Relaxed surfaces of SnGe3Se8O24 (R-3)

Miller indices refer to the conventional cell with roughly a = 11.1 Å, c = 13.6 Å. A slab's termination, or an adsorbate's site, needn't be the most stable one. Unless it was free, the lattice is the bulk crystal's, which may come from another functional.

A (0001) slab (9 Ge, 72 O, 24 Se and 3 Sn atoms), relaxed in r2SCAN+rVV10 with the first 60 atoms held:
108
Lattice="11.1027 0 0 -5.5513 9.6152 0 0 0 29.8513" pbc="T T F"
O -0.382 1.631 11.568
O -1.633 3.877 11.561
O 3.01 6.262 11.561
O 4.33 8.468 11.568
O -3.947 9.131 11.568
O -1.377 9.091 11.561
O 1.649 3.996 11.666
O -2.916 6.189 11.666
O 1.266 9.045 11.666
Se 2.896 0.547 11.974
Se 9.181 2.234 11.974
Se 4.577 6.834 11.974
Se 1.922 4.176 13.351
Se -2.896 5.863 13.351
Se 0.974 9.191 13.351
O 2.916 0.221 13.659
O 9.454 2.414 13.659
O 4.285 6.98 13.659
O 8.092 0.148 13.765
O 1.633 2.533 13.765
O 0.382 4.779 13.757
O -1.604 6.895 13.757
O 6.928 6.934 13.765
O 1.221 7.557 13.757
O 6.826 2.447 14.129
O 4.257 2.48 14.129
O 5.57 4.688 14.129
Se 0 0 14.865
Ge 2.776 1.603 14.926
Ge 8.327 1.603 14.926
Sn 0 6.41 14.926
Ge 5.551 6.41 14.926
Se 5.551 3.205 14.987
O 1.294 0.725 15.722
O 9.828 0.758 15.722
O 5.532 8.132 15.722
O 3.918 0.672 16.087
O 8.562 3.057 16.087
O -1.221 5.263 16.094
O 1.604 5.926 16.094
O 4.174 5.886 16.087
O -0.382 8.041 16.094
O 7.2 0.791 16.193
O 2.636 2.984 16.193
O 6.818 5.84 16.193
Se -0.974 3.629 16.501
Se 2.896 6.957 16.501
Se -1.922 8.644 16.501
Se 7.473 0.971 17.877
Se 2.656 2.658 17.877
Se 6.525 5.986 17.877
O -1.266 3.775 18.185
O 2.916 6.631 18.185
O -1.649 8.825 18.185
O 5.934 1.574 18.284
O 1.377 3.729 18.291
O 3.947 3.689 18.284
O 6.773 4.352 18.284
O -3.01 6.558 18.291
O 1.633 8.943 18.291
O 8.215 0.548 7.022
O 1.919 2.227 7.022
O 6.521 6.84 7.022
Se 1.269 2.618 8.421
Se -3.918 7.208 8.421
Se 2.65 9.405 8.421
O 6.699 0.641 9.192
O 2.757 3.493 9.192
O 7.198 5.481 9.192
O 9.418 0.656 9.361
O 1.411 1.131 9.361
O 5.825 7.828 9.361
O -1.257 5.581 9.569
O 1.347 5.736 9.569
O -0.089 7.914 9.569
Se 5.551 3.205 9.952
Sn 0 0 10.308
Ge 2.714 4.759 10.43
Ge -2.787 4.885 10.43
Se 0 6.41 10.411
Ge 0.073 9.586 10.43
O 5.095 1.767 10.821
O 7.025 3.529 10.821
O 4.534 4.319 10.821
O 0.456 1.438 19.031
O -4.534 8.501 19.031
O 4.078 9.291 19.031
Ge -0.073 3.234 19.421
Se 0 6.41 19.44
Ge 2.787 7.935 19.421
Ge -2.714 8.062 19.421
Sn 5.551 3.205 19.543
Se 0 0 19.899
O 0.089 4.907 20.282
O -1.347 7.085 20.282
O 1.257 7.239 20.282
O 4.141 2.074 20.491
O 7.236 2.549 20.491
O 5.277 4.992 20.491
O -1.148 2.564 20.659
O 3.904 7.339 20.659
O -2.757 9.327 20.659
Se 4.283 0.587 21.43
Se 8.453 3.415 21.43
Se 3.918 5.613 21.43
O 3.633 0.978 22.83
O 8.439 2.657 22.83
O 4.582 5.98 22.83

A (02-21) slab (9 Ge, 72 O, 24 Se and 3 Sn atoms), relaxed in r2SCAN+rVV10 with the first 56 atoms held:
108
Lattice="11.0922 0 0 -5.5357 9.6122 0 0 0 29.8782" pbc="T T F"
O 1.64 0.547 11.5
O 5.902 7.94 11.469
O 1.627 5.914 11.555
O 4.193 5.893 11.595
O 2.671 2.981 11.672
O 9.481 0.953 11.764
Se 6.526 3.765 11.792
O -1.223 5.708 11.878
Se -3.634 8.513 11.897
Se 2.903 6.954 11.988
Se 9.201 1.094 13.449
Se 2.664 2.653 13.359
O 6.79 3.898 13.468
Se -0.959 5.841 13.555
O -3.914 8.653 13.582
O 2.896 6.625 13.674
O 1.374 3.713 13.751
O 3.94 3.693 13.791
O 3.927 9.06 13.846
O -0.335 1.666 13.877
O -1.24 4.194 13.955
O -2.522 6.407 13.979
O 5.567 1.341 14.093
O -1.272 8.738 14.057
O 1.286 8.713 14.06
Ge 0.01 3.2 14.939
Sn 5.557 3.2 14.939
Se 5.562 6.541 14.949
Ge -2.757 8.006 14.939
Ge 2.789 8.006 14.939
Se 0.015 9.471 14.929
O 5.546 5.059 15.786
O 4.292 7.299 15.819
O 6.849 7.274 15.821
O 1.261 2.206 15.923
O -2.993 9.605 15.899
O 0.355 4.734 16.001
O 1.651 6.953 16.032
O -1.353 2.687 16.127
O 7.173 2.707 16.087
O 2.682 9.388 16.204
Se 0.98 0.559 16.324
O -1.6 7.359 16.296
O 4.323 2.502 16.41
Se 1.912 5.307 16.429
Se 8.449 3.748 16.52
Se 2.674 9.059 17.891
O 1.244 0.692 18
Se -1.881 7.5 17.981
Se 4.587 2.635 18.087
O 1.632 5.447 18.114
O 8.442 3.419 18.206
O 6.92 0.507 18.283
O 9.487 0.487 18.323
O -1.619 5.854 18.378
O -0.324 8.072 18.409
O -2.857 6.737 7.016
O 4.352 3.886 7.15
O 3.564 8.418 7.174
Se -2.875 6.105 8.478
Se 4.293 8.834 8.527
Se 3.867 4.176 8.638
O -1.439 7.028 9.234
O 6.959 7.054 9.294
O 8.371 0.097 9.36
O 3.989 2.434 9.353
O 5.336 4.788 9.423
O 1.297 2.193 9.465
O -1.296 2.337 9.459
O 0.143 4.518 9.494
O 4.183 7.349 9.489
Se 5.567 0.09 9.897
Se 0.031 3.017 10.314
Ge 5.568 6.407 10.337
Ge 8.401 1.519 10.42
Ge 2.799 1.66 10.432
Sn -0.03 6.343 10.407
O 0.525 8.289 10.733
O 4.08 0.336 10.783
O 6.562 1.199 10.77
O 8.08 3.158 11.251
O 6.814 5.402 11.443
O 4.299 0.998 18.435
O 3.033 3.242 18.627
O 4.551 5.201 19.108
O 7.033 6.064 19.095
O 5.052 7.724 19.145
Ge 8.314 4.74 19.446
Sn 0.051 0.057 19.471
Ge 2.712 4.881 19.458
Ge 0.009 9.605 19.541
Se -0.01 3.383 19.564
Se 5.547 6.31 19.981
O -0.122 1.882 20.384
O 1.317 4.063 20.419
O -1.276 4.207 20.413
O 1.395 8.664 20.389
O 5.777 1.612 20.455
O 7.124 3.966 20.525
O 2.743 6.303 20.518
O -4.075 8.984 20.644
O -1.381 8.958 20.584
Se 7.246 2.224 21.24
Se 2.896 0.295 21.4
Se 1.285 7.179 21.351
O 6.761 2.514 22.728
O 2.013 7.594 22.705
O -2.658 9.275 22.862

A (10-11) slab (6 Ge, 48 O, 16 Se and 2 Sn atoms), relaxed in r2SCAN+rVV10 with the first 32 atoms held:
72
Lattice="7.8471 0 0 0.0074 7.8471 0 0 0 30.174" pbc="T T F"
Se 5.279 2.571 11.786
Se 1.371 1.347 11.939
O 4.165 1.855 12.873
O 5.996 3.657 12.9
O 2.077 0.232 13.04
O 0.28 2.053 13.059
Ge 0.015 3.912 13.129
Ge 3.942 7.836 13.129
O 7.596 5.772 13.198
O 5.8 7.593 13.217
O 1.881 4.168 13.358
O 3.712 5.97 13.385
Se 6.506 6.478 14.319
Se 2.598 5.254 14.472
O 3.867 0.254 14.989
O 7.62 3.822 14.987
O 7.606 7.554 15.046
O 3.685 4.139 15.187
Se 2.748 1.346 15.696
Se 6.506 2.72 15.693
O 2.021 0.246 16.773
O 7.584 1.992 16.792
O 3.852 2.051 16.809
O 5.801 3.84 16.785
Ge 3.942 3.909 17.052
Sn 0.022 7.832 17.052
O 2.083 3.978 17.32
O 0.3 5.826 17.313
O 4.032 5.767 17.296
O 5.863 7.571 17.332
Se 1.377 5.098 18.412
Se 5.136 6.471 18.409
O 3.355 0.823 6.573
O 7.261 3.551 6.769
Se 2.332 1.586 7.537
Se 6.16 2.679 7.534
O 1.606 0.203 8.432
O 5.347 3.974 8.521
O 7.119 1.988 8.892
O 3.448 2.118 8.872
Sn 7.663 0.109 9.26
Ge 3.755 3.841 9.336
O 5.689 7.528 9.327
O 1.917 4.091 9.37
O 3.794 5.748 9.523
O 0.038 5.905 9.494
Se 1.217 5.2 10.493
Se 5.017 6.454 10.478
O 4.146 3.671 11.115
O 0.248 0.285 11.224
O 0.221 4.013 11.261
O 4.002 7.608 11.261
O 4.177 3.679 18.921
O 0.282 0.232 19.072
O 0.187 4.043 19.072
O 3.983 7.565 19.063
Se 5.167 2.506 19.71
Se 1.242 1.409 19.874
O 3.967 1.811 20.694
O 0.008 2.074 20.846
O 5.848 3.611 20.847
Ge 7.67 3.98 20.863
Ge 3.746 7.743 20.865
O 1.951 0.337 21.03
O 7.236 5.702 21.235
O 3.306 6.019 21.246
O 1.472 4.073 21.577
O 5.396 7.66 21.555
Se 2.162 5.457 22.543
Se 6.072 6.261 22.522
O 3.164 4.674 23.509
O 7.063 7.038 23.503

A (01-12) slab (6 Ge, 48 O, 16 Se and 2 Sn atoms), relaxed in r2SCAN+rVV10 with the first 28 atoms held:
72
Lattice="7.8471 0 0 0 11.1027 0 0 0 27.5648" pbc="T T F"
Se 2.59 0 11.574
O 5.794 8.467 12.21
Se 6.498 0.974 12.33
O 5.793 2.541 12.339
Ge 3.935 2.776 12.448
Ge 3.935 8.327 12.448
O 2.077 3.01 12.558
Se 1.371 4.577 12.566
O 2.075 8.187 12.686
Se 5.279 5.551 13.323
O 7.599 1.221 13.605
O 4.165 4.276 13.586
O 4.192 6.845 13.605
O 0.28 4.285 13.858
O 4.025 9.469 13.933
O 3.867 1.649 13.951
O 0.256 6.928 13.97
O 0.293 9.499 13.987
Se 1.37 8.207 14.25
O 5.996 5.532 14.879
Sn 0.015 0 15.221
O 2.021 0.382 15.208
Se 2.748 1.922 15.223
Ge 0.015 5.551 15.221
Se 5.128 9.181 15.219
O 5.855 10.72 15.235
O 1.881 5.57 15.564
Se 6.506 2.896 16.192
O 1.22 2.509 6.386
Se 1.226 2.532 7.968
O 7.777 0.958 8.257
O 0.097 3.791 8.381
O 3.838 3.878 8.381
O 3.564 7.657 8.381
Se 4.951 3.649 9.519
O 1.827 5.972 9.491
O 5.833 5.234 9.579
Se 2.589 7.599 9.649
Sn 7.808 5.34 9.669
Ge 0.129 0.173 9.751
O 1.891 11.024 9.978
O 7.445 7.274 10.531
Se 6.188 8.377 10.511
O 7.212 9.858 10.478
O 4.018 3.933 11.01
O 3.788 7.229 10.968
O 7.611 1.345 11.057
O 3.67 1.278 11.287
O 3.711 9.86 11.32
O 0.203 4.309 11.364
O 7.671 4.101 16.44
O 3.925 9.448 16.405
O 3.871 1.589 16.493
O 7.496 1.564 16.534
O 7.549 6.768 16.59
O 0.343 9.806 16.728
O 3.662 6.586 17.191
Se 2.272 5.671 17.26
O 2.975 3.994 17.475
O 5.755 3.102 17.761
Ge 4.022 2.662 17.935
Se 6.445 6.399 17.969
Ge 3.903 8.538 17.973
O 5.61 8.045 18.103
O 2.132 8.427 18.189
Se 1.197 10.049 18.253
O 7.456 6.448 19.204
O 4.005 9.939 19.159
O 3.857 1.639 19.292
O 0.055 9.774 19.342
Se 5.171 0.11 19.465
O 5.294 0.137 21.041
